Relaxed structures: Fm-3m MnSe(100) on I-42d CuAlSe2(110)

3 cells of MnSe(100) on 2 of CuAlSe2(110), with [01-1] along [1-10]; the film is strained by +3.3% and −3.9% in the plane and +0.2% along its normal. The learned potential PET-MAD placed the film on the substrate, for up to three pairs of terminations. DFT then relaxed up to 6 Å on each side of the interface, with the rest of the substrate held and the rest of the film rigid, and the same atoms of each slab alone.

The interface (24 Al, 24 Cu, 54 Mn and 102 Se atoms), relaxed in r2SCAN+rVV10:
204
Lattice="4.59 6.4109 0 -8.9543 6.4109 0 0 0 60.48" pbc="T T F"
Se -3.34 2.434 6.98
Se -5.522 8.845 6.98
Se -7.859 5.699 7.375
Se -1.087 5.699 7.375
Cu -1.486 3.404 7.987
Al -5.881 6.84 8.02
Al 0.891 6.84 8.02
Cu -3.668 9.815 7.987
Cu -6.414 9.324 9.123
Cu 0.358 9.324 9.123
Se -4.434 5.476 9.313
Se 2.338 5.476 9.313
Al -2.228 6.397 9.328
Al 4.544 6.397 9.328
Se 0.108 2.388 9.383
Se -2.075 8.799 9.383
Cu -5.559 6.386 11.236
Cu 1.213 6.386 11.236
Se -3.317 2.397 11.317
Al -1.056 3.22 11.293
Se -1.074 5.612 11.308
Se -5.499 8.808 11.317
Al -3.239 9.631 11.293
Se -3.256 12.023 11.308
Cu 0 0 13.272
Se 0.033 2.411 13.264
Al -4.477 3.205 13.272
Al 2.295 3.205 13.272
Se -4.454 5.603 13.28
Se 2.318 5.603 13.28
Cu -2.182 6.411 13.272
Se -2.149 8.822 13.264
Cu -1.091 3.205 15.243
Al -5.568 6.411 15.243
Al 1.204 6.411 15.243
Se -5.545 8.809 15.235
Se 1.227 8.809 15.235
Cu -3.273 9.616 15.243
Se -7.83 5.616 15.251
Se -1.058 5.616 15.251
Al 0 0 17.214
Se 0.023 2.397 17.222
Cu -4.477 3.206 17.214
Cu 2.295 3.205 17.214
Se -4.444 5.616 17.206
Se 2.328 5.616 17.206
Al -2.182 6.411 17.214
Se -2.159 8.809 17.222
Se -3.353 2.411 19.193
Al -1.091 3.205 19.185
Se -1.068 5.603 19.177
Cu -5.568 6.411 19.185
Cu 1.204 6.411 19.185
Se -5.535 8.822 19.193
Al -3.273 9.616 19.185
Se -3.25 12.014 19.177
Se 0.033 2.411 21.148
Se -2.149 8.822 21.148
Cu 0 0 21.156
Al -4.477 3.206 21.156
Al 2.295 3.205 21.156
Se -4.454 5.603 21.165
Se 2.318 5.603 21.165
Cu -2.182 6.411 21.156
Cu -1.091 3.205 23.128
Se -7.83 5.616 23.136
Se -1.058 5.616 23.136
Al -5.568 6.411 23.128
Al 1.204 6.411 23.128
Se -5.545 8.809 23.12
Se 1.227 8.809 23.12
Cu -3.273 9.616 23.128
Se 0.122 2.352 25.039
Cu -4.576 3.277 25.014
Se 2.411 5.519 25.01
Se -4.49 5.669 25.122
Al -2.219 6.445 25.077
Se -2.232 8.844 25.139
Cu -6.541 9.513 25.244
Al -4.308 12.777 25.154
Cu 1.183 6.431 26.793
Se -3.338 2.395 26.876
Al -1.127 3.237 26.858
Se -1.041 5.606 26.968
Cu -5.56 6.406 27.178
Al -3.259 9.592 27.192
Se -3.235 12.004 27.215
Se -5.536 8.815 27.346
Se -0.114 2.486 28.877
Al -4.296 3.182 28.907
Se 2.093 5.831 28.899
Al 2.043 3.515 29.027
Se -4.294 5.512 29.018
Cu 4.375 6.47 29.009
Se -1.914 8.648 28.953
Cu -2.012 6.201 29.121
Se -3.438 2.466 31.122
Mn -0.789 2.997 31.424
Se -1.08 5.645 31.384
Mn 1.537 6.203 31.387
Se 2.033 3.38 31.503
Mn -3.772 5.262 31.534
Se -0.324 0.282 31.619
Mn -1.56 8.335 31.613
Se -4.13 7.859 31.774
Se -1.823 10.993 31.8
Mn -6.681 7.159 31.864
Mn -4.342 10.516 31.885
Se -0.772 2.986 34.193
Mn -1.11 5.65 34.211
Se 1.525 6.198 34.187
Mn -0.418 0.304 34.29
Se -3.715 5.073 34.308
Mn -4.078 7.771 34.345
Se -1.395 8.298 34.323
Mn -3.395 2.446 34.413
Mn 1.856 3.527 34.385
Mn -6.372 4.571 34.355
Se -6.746 7.288 34.444
Se -4.482 10.458 34.454
Se -0.414 0.305 37.039
Se -3.399 2.442 37.039
Mn -0.759 2.976 37.039
Se 1.881 3.51 37.039
Se -6.384 4.579 37.039
Mn -3.744 5.113 37.039
Se -1.104 5.647 37.039
Mn 1.536 6.181 37.039
Mn -6.729 7.25 37.039
Se -4.089 7.784 37.039
Mn -1.449 8.319 37.039
Mn -4.434 10.455 37.039
Mn -0.417 0.301 39.745
Mn -3.402 2.438 39.745
Se -0.762 2.972 39.745
Mn 1.878 3.506 39.745
Mn -6.386 4.575 39.745
Se -3.747 5.109 39.745
Mn -1.107 5.643 39.745
Se 1.533 6.178 39.745
Se -6.731 7.246 39.745
Mn -4.091 7.78 39.745
Se -1.452 8.315 39.745
Se -4.436 10.452 39.745
Mn -0.765 2.968 42.451
Se 1.875 3.503 42.451
Mn -3.749 5.105 42.451
Se -1.109 5.64 42.451
Mn 1.53 6.174 42.451
Se 4.17 6.708 42.451
Mn -6.734 7.242 42.451
Se -4.094 7.777 42.451
Mn -1.454 8.311 42.451
Se 1.186 8.845 42.451
Mn -4.439 10.448 42.451
Se -1.799 10.982 42.451
Se -0.767 2.965 45.157
Mn 1.873 3.499 45.157
Se -3.752 5.101 45.157
Mn -1.112 5.636 45.157
Se 1.528 6.17 45.157
Mn 4.168 6.704 45.157
Se -6.737 7.238 45.157
Mn -4.097 7.773 45.157
Se -1.457 8.307 45.157
Mn 1.183 8.841 45.157
Se -4.442 10.444 45.157
Mn -1.802 10.978 45.157
Mn -0.77 2.961 47.863
Se 1.87 3.495 47.863
Mn -3.755 5.098 47.863
Se -1.115 5.632 47.863
Mn 1.525 6.166 47.863
Se 4.165 6.7 47.863
Mn -6.74 7.235 47.863
Se -4.1 7.769 47.863
Mn -1.46 8.303 47.863
Se 1.18 8.837 47.863
Mn -4.445 10.44 47.863
Se -1.805 10.974 47.863
Se -0.768 2.961 50.564
Se -3.753 5.098 50.564
Se 1.527 6.167 50.565
Se -6.738 7.235 50.564
Se -1.458 8.304 50.565
Se -4.443 10.441 50.565
Mn 1.873 3.499 50.679
Mn -1.112 5.636 50.679
Mn 4.167 6.704 50.68
Mn -4.096 7.773 50.679
Mn 1.183 8.841 50.68
Mn -1.802 10.978 50.68
Mn -0.773 2.963 53.209
Mn -3.758 5.1 53.209
Mn 1.521 6.168 53.21
Mn -6.743 7.237 53.209
Mn -1.464 8.305 53.21
Mn -4.449 10.441 53.21
Se 1.865 3.491 53.429
Se -1.119 5.628 53.429
Se 4.16 6.696 53.429
Se -4.104 7.765 53.429
Se 1.176 8.833 53.429
Se -1.809 10.97 53.429

The strained slab of Fm-3m MnSe(100) alone (54 Mn and 54 Se atoms), relaxed in r2SCAN+rVV10:
108
Lattice="4.59 6.4109 0 -8.9543 6.4109 0 0 0 35.84" pbc="T T F"
Se -0.41 0.319 6.979
Se -3.394 2.456 6.979
Se 1.885 3.524 6.98
Se -6.379 4.593 6.979
Se -1.099 5.661 6.979
Se -4.084 7.798 6.979
Mn -0.74 3.012 7.235
Mn -3.725 5.149 7.235
Mn 1.555 6.217 7.235
Mn -6.709 7.286 7.235
Mn -1.429 8.355 7.235
Mn -4.414 10.492 7.235
Mn 1.862 3.493 9.689
Mn -1.123 5.63 9.688
Mn 4.157 6.699 9.688
Mn -4.108 7.767 9.688
Mn 1.172 8.836 9.689
Mn -1.813 10.973 9.689
Se -0.771 2.969 9.823
Se -3.755 5.106 9.823
Se 1.524 6.175 9.823
Se -6.74 7.243 9.823
Se -1.46 8.312 9.823
Se -4.445 10.449 9.823
Se -0.412 0.313 12.509
Se -3.397 2.45 12.509
Mn -0.757 2.984 12.509
Se 1.882 3.519 12.509
Se -6.382 4.587 12.509
Mn -3.742 5.121 12.509
Se -1.102 5.655 12.509
Mn 1.538 6.19 12.509
Mn -6.727 7.258 12.509
Se -4.087 7.793 12.509
Mn -1.447 8.327 12.509
Mn -4.432 10.464 12.509
Mn -0.415 0.309 15.215
Mn -3.4 2.446 15.215
Se -0.76 2.981 15.215
Mn 1.88 3.515 15.215
Mn -6.385 4.583 15.215
Se -3.745 5.117 15.215
Mn -1.105 5.652 15.215
Se 1.535 6.186 15.215
Se -6.73 7.254 15.215
Mn -4.09 7.789 15.215
Se -1.45 8.323 15.215
Se -4.435 10.46 15.215
Se -0.418 0.305 17.921
Se -3.403 2.442 17.921
Mn -0.763 2.977 17.921
Se 1.877 3.511 17.921
Se -6.387 4.579 17.921
Mn -3.748 5.114 17.921
Se -1.108 5.648 17.921
Mn 1.532 6.182 17.921
Mn -6.732 7.251 17.921
Se -4.093 7.785 17.921
Mn -1.453 8.319 17.921
Mn -4.437 10.456 17.921
Mn -0.421 0.302 20.627
Mn -3.405 2.438 20.627
Se -0.766 2.973 20.627
Mn 1.874 3.507 20.627
Mn -6.39 4.575 20.627
Se -3.75 5.11 20.627
Mn -1.111 5.644 20.627
Se 1.529 6.178 20.627
Se -6.735 7.247 20.627
Mn -4.095 7.781 20.627
Se -1.455 8.315 20.627
Se -4.44 10.452 20.627
Mn -0.768 2.969 23.333
Se 1.871 3.503 23.333
Mn -3.753 5.106 23.333
Se -1.113 5.64 23.333
Mn 1.527 6.174 23.333
Se 4.167 6.709 23.333
Mn -6.738 7.243 23.333
Se -4.098 7.777 23.333
Mn -1.458 8.311 23.333
Se 1.182 8.846 23.333
Mn -4.443 10.448 23.333
Se -1.803 10.983 23.333
Se -0.767 2.969 26.035
Se -3.751 5.106 26.035
Se 1.529 6.175 26.035
Se -6.736 7.243 26.035
Se -1.456 8.312 26.035
Se -4.441 10.449 26.035
Mn -0.421 0.301 26.15
Mn -3.406 2.438 26.15
Mn 1.875 3.508 26.149
Mn -6.39 4.575 26.15
Mn -1.11 5.645 26.149
Mn -4.095 7.782 26.149
Mn -0.771 2.971 28.679
Mn -3.756 5.108 28.679
Mn 1.523 6.176 28.68
Mn -6.741 7.245 28.679
Mn -1.462 8.313 28.68
Mn -4.447 10.45 28.68
Se 1.867 3.5 28.899
Se -1.118 5.637 28.899
Se 4.162 6.705 28.899
Se -4.102 7.774 28.899
Se 1.177 8.842 28.899
Se -1.807 10.979 28.899
